Relaxed structures: Fd-3m MgAl2O4(100) on P-43m Cu3TaTe4(100)

2 cells of MgAl2O4(100) on 2 of Cu3TaTe4(100), with [011] along [001]; the film is strained by +3.6% and +3.6% in the plane and −4.1% along its normal. The learned potential PET-MAD placed the film on the substrate, for up to three pairs of terminations. DFT then relaxed up to 6 Å on each side of the interface, with the rest of the substrate held and the rest of the film rigid, and the same atoms of each slab alone.

The interface (36 Al, 24 Cu, 18 Mg, 72 O, 8 Ta and 32 Te atoms), relaxed in r2SCAN+rVV10:
190
Lattice="0 5.9073 0 -11.8146 0 0 0 0 56" pbc="T T F"
Cu -2.958 2.953 7.273
Te -10.353 1.448 8.294
Te -4.544 1.391 8.344
Te -7.371 4.463 8.3
Te -1.373 4.515 8.344
Ta -8.864 2.954 9.836
Cu -11.797 2.9 9.861
Cu -5.928 3.001 9.863
Ta -2.958 2.953 9.902
Cu -8.869 5.906 9.851
Cu -2.961 5.907 9.863
Te -7.33 1.423 11.39
Te -1.429 1.41 11.403
Te -10.402 4.48 11.393
Te -4.487 4.492 11.406
Cu -8.861 2.954 12.812
Cu -2.954 2.954 12.812
Te -10.391 1.424 14.236
Te -4.484 1.424 14.236
Te -7.331 4.484 14.236
Te -1.424 4.484 14.236
Cu -8.861 0 15.766
Cu -2.954 0 15.766
Ta -8.861 2.954 15.766
Cu -5.907 2.954 15.766
Ta -2.954 2.954 15.766
Cu 0 2.954 15.766
Te -7.331 1.424 17.296
Te -1.424 1.424 17.296
Te -10.391 4.484 17.296
Te -4.484 4.484 17.296
Cu -8.861 2.954 18.719
Cu -2.954 2.954 18.719
Te -10.391 1.424 20.143
Te -4.484 1.424 20.143
Te -7.331 4.484 20.143
Te -1.424 4.484 20.143
Cu -8.861 0 21.673
Cu -2.954 0 21.673
Ta -8.861 2.954 21.673
Cu -5.907 2.954 21.673
Ta -2.954 2.954 21.673
Cu 0 2.954 21.673
Te -7.331 1.424 23.203
Te -1.424 1.424 23.203
Te -10.391 4.484 23.203
Te -4.484 4.484 23.203
Cu -8.861 2.954 24.627
Cu -2.954 2.954 24.627
Te -10.341 1.409 26.029
Te -4.467 1.405 26.023
Te -7.363 4.502 26.043
Te -1.451 4.531 25.984
Cu -0.022 2.954 27.402
Cu -5.897 2.965 27.473
Ta -2.946 2.97 27.544
Cu -8.865 0.001 27.615
Ta -8.871 2.969 27.595
Cu -2.966 5.898 27.59
Te -1.347 1.484 29.005
Te -10.549 4.495 28.999
Te -7.238 1.442 29.052
Te -4.513 4.418 29.064
Cu -8.979 2.977 30.492
O -4.291 1.217 30.705
O -10.094 1.277 30.845
O -7.753 4.668 30.997
Al -3.111 0.08 31.081
O -1.681 5.04 31.088
Al -8.974 5.906 31.053
Mg -11.757 1.346 31.802
Mg -5.71 1.425 31.899
Al -7.559 4.366 32.799
Al -1.642 4.366 32.765
O -6.052 3.111 32.907
O -0.15 3.088 32.874
O -9.078 3.199 32.865
O -3.159 3.259 32.913
O -9.121 5.677 32.856
O -3.34 5.746 32.874
O -6.077 5.674 32.954
O -0.043 5.671 32.994
Al -10.486 4.354 33.095
Al -4.584 4.377 33.093
Mg -9.101 1.502 33.834
Mg -3.181 1.552 33.855
O -7.394 4.389 34.734
O -1.46 4.41 34.718
Al -6.152 2.914 34.843
Al -0.237 2.904 34.831
Al -6.15 5.882 34.831
Al -0.214 5.876 34.835
O -7.424 1.446 34.878
O -1.502 1.445 34.874
O -10.755 1.451 34.901
O -4.864 1.461 34.889
O -10.751 4.353 34.877
O -4.876 4.394 34.876
Mg -9.038 4.393 35.818
Mg -3.13 4.399 35.785
O -6.134 0.164 36.713
O -0.227 0.164 36.713
O -6.142 2.723 36.714
O -0.234 2.723 36.714
O -9.088 0.164 36.825
O -3.181 0.164 36.825
Al -10.569 1.443 36.769
Al -7.615 1.444 36.769
Al -4.662 1.443 36.769
Al -1.708 1.444 36.769
O -9.095 2.723 36.825
O -3.188 2.723 36.825
Mg -6.138 4.397 37.735
Mg -0.231 4.397 37.735
O -10.371 1.447 38.646
O -7.812 1.441 38.646
O -4.464 1.447 38.646
O -1.905 1.441 38.646
Al -9.092 2.92 38.702
Al -3.185 2.92 38.702
Al -9.091 5.874 38.703
Al -3.183 5.874 38.703
O -10.371 4.4 38.757
O -7.812 4.395 38.757
O -4.463 4.4 38.757
O -1.905 4.395 38.757
Mg -6.137 1.444 39.669
Mg -0.23 1.444 39.669
O -9.088 3.118 40.578
O -3.181 3.118 40.578
Al -10.569 4.397 40.635
Al -7.615 4.396 40.634
Al -4.661 4.397 40.635
Al -1.708 4.396 40.634
O -9.095 5.676 40.579
O -3.188 5.676 40.579
O -6.135 3.118 40.691
O -0.227 3.118 40.691
O -6.142 5.677 40.69
O -0.234 5.677 40.69
Mg -9.092 1.444 41.6
Mg -3.184 1.444 41.6
O -10.766 4.394 42.512
O -7.417 4.4 42.511
O -4.859 4.394 42.512
O -1.51 4.4 42.511
O -10.766 1.441 42.623
O -7.417 1.446 42.622
O -4.858 1.441 42.623
O -1.51 1.446 42.622
Al -6.137 2.92 42.568
Al -0.23 2.92 42.568
Al -6.138 5.873 42.567
Al -0.231 5.873 42.567
Mg -9.089 4.337 43.522
Mg -3.181 4.337 43.522
O -6.127 0.162 44.43
O -0.22 0.162 44.43
O -9.178 0.143 44.463
O -3.27 0.143 44.463
Al -7.621 1.423 44.482
Al -1.714 1.423 44.482
Al -10.597 1.464 44.526
Al -4.689 1.464 44.526
O -6.135 2.728 44.459
O -0.228 2.728 44.459
O -9.093 2.69 44.604
O -3.185 2.69 44.604
Mg -5.981 4.414 45.474
Mg -0.074 4.414 45.474
O -7.857 1.284 46.292
O -1.949 1.284 46.292
Al -9.156 5.797 46.254
Al -3.248 5.797 46.254
O -7.745 4.524 46.433
O -1.838 4.524 46.433
O -10.39 1.383 46.518
O -4.482 1.383 46.518
Al -9.012 2.83 46.556
Al -3.105 2.83 46.556
O -10.21 4.318 46.568
O -4.303 4.318 46.568
Mg -6.474 1.354 47.693
Mg -0.566 1.354 47.693
Al -7.303 4.386 48.16
Al -1.396 4.386 48.16
O -7.868 2.79 48.266
O -1.961 2.79 48.266
O -6.58 5.729 48.784
O -0.672 5.729 48.784

The strained slab of Fd-3m MgAl2O4(100) alone (36 Al, 18 Mg and 72 O atoms), relaxed in r2SCAN+rVV10:
126
Lattice="0 5.9073 0 -11.8146 0 0 0 0 32" pbc="T T F"
O -10.417 0.984 6.875
O -4.51 0.983 6.875
O -7.49 5.579 7.407
O -1.582 5.58 7.406
Al -9.08 0.255 7.498
Al -3.172 0.256 7.497
Mg -6.05 1.099 7.948
Mg -0.142 1.1 7.948
O -9.015 3.295 9.094
O -3.108 3.295 9.094
Al -7.518 4.481 9.108
Al -1.611 4.482 9.108
O -6.076 3.109 9.157
O -0.169 3.109 9.157
O -9.217 5.756 9.233
O -3.309 5.756 9.233
Al -10.492 4.347 9.415
Al -4.585 4.347 9.415
O -5.978 5.648 9.374
O -0.071 5.648 9.374
Mg -9.11 1.614 10.185
Mg -3.202 1.614 10.185
Al -6.158 2.903 11.142
Al -0.251 2.904 11.142
O -7.383 4.408 11.06
O -1.476 4.408 11.06
O -10.762 1.465 11.237
O -7.423 1.456 11.207
O -4.854 1.465 11.237
O -1.515 1.456 11.207
O -10.746 4.327 11.204
O -4.839 4.327 11.205
Al -6.117 5.881 11.185
Al -0.21 5.881 11.185
Mg -9.031 4.411 12.146
Mg -3.124 4.411 12.146
O -6.134 0.175 13.047
O -0.226 0.175 13.047
O -6.141 2.733 13.048
O -0.234 2.733 13.048
Al -10.568 1.454 13.103
Al -7.614 1.454 13.104
Al -4.661 1.454 13.103
Al -1.707 1.454 13.104
O -9.088 0.174 13.16
O -3.18 0.174 13.16
O -9.095 2.734 13.159
O -3.187 2.734 13.159
Mg -6.137 4.408 14.069
Mg -0.23 4.408 14.069
O -10.37 1.458 14.98
O -7.812 1.451 14.981
O -4.463 1.458 14.98
O -1.904 1.451 14.981
Al -9.091 2.93 15.036
Al -3.184 2.93 15.036
Al -9.09 5.885 15.037
Al -3.183 5.885 15.037
O -10.37 4.41 15.091
O -7.811 4.406 15.091
O -4.463 4.41 15.091
O -1.904 4.406 15.091
Mg -6.136 1.454 16.004
Mg -0.229 1.454 16.004
O -9.087 3.128 16.913
O -3.18 3.128 16.913
O -9.095 5.687 16.913
O -3.187 5.687 16.913
O -6.134 3.128 17.025
O -0.227 3.128 17.025
Al -10.568 4.408 16.969
Al -7.615 4.407 16.969
Al -4.66 4.408 16.969
Al -1.707 4.407 16.969
O -6.141 5.687 17.025
O -0.234 5.687 17.025
Mg -9.091 1.454 17.934
Mg -3.184 1.454 17.934
O -10.765 4.405 18.846
O -7.417 4.411 18.846
O -4.858 4.405 18.846
O -1.509 4.411 18.846
Al -6.136 2.931 18.902
Al -0.229 2.931 18.902
Al -6.138 5.884 18.901
Al -0.23 5.884 18.901
O -10.765 1.452 18.957
O -7.416 1.457 18.957
O -4.857 1.452 18.957
O -1.509 1.457 18.957
Mg -9.088 4.348 19.856
Mg -3.181 4.348 19.856
O -9.177 0.154 20.797
O -6.126 0.172 20.764
O -3.27 0.154 20.797
O -0.219 0.172 20.764
Al -7.621 1.434 20.816
Al -1.713 1.434 20.816
O -6.134 2.739 20.794
O -0.227 2.739 20.794
Al -10.596 1.475 20.861
Al -4.689 1.475 20.861
O -9.092 2.701 20.939
O -3.185 2.701 20.939
Mg -5.981 4.424 21.808
Mg -0.073 4.424 21.808
O -7.856 1.295 22.627
O -1.948 1.295 22.627
Al -9.155 5.808 22.589
Al -3.248 5.808 22.589
O -7.745 4.534 22.767
O -1.837 4.534 22.767
O -10.389 1.393 22.853
O -4.482 1.393 22.853
Al -9.011 2.841 22.891
Al -3.104 2.841 22.891
O -10.209 4.328 22.903
O -4.302 4.328 22.903
Mg -6.473 1.364 24.027
Mg -0.566 1.364 24.027
Al -7.302 4.397 24.494
Al -1.395 4.397 24.494
O -7.868 2.801 24.601
O -1.96 2.801 24.601
O -6.579 5.739 25.118
O -0.671 5.739 25.118
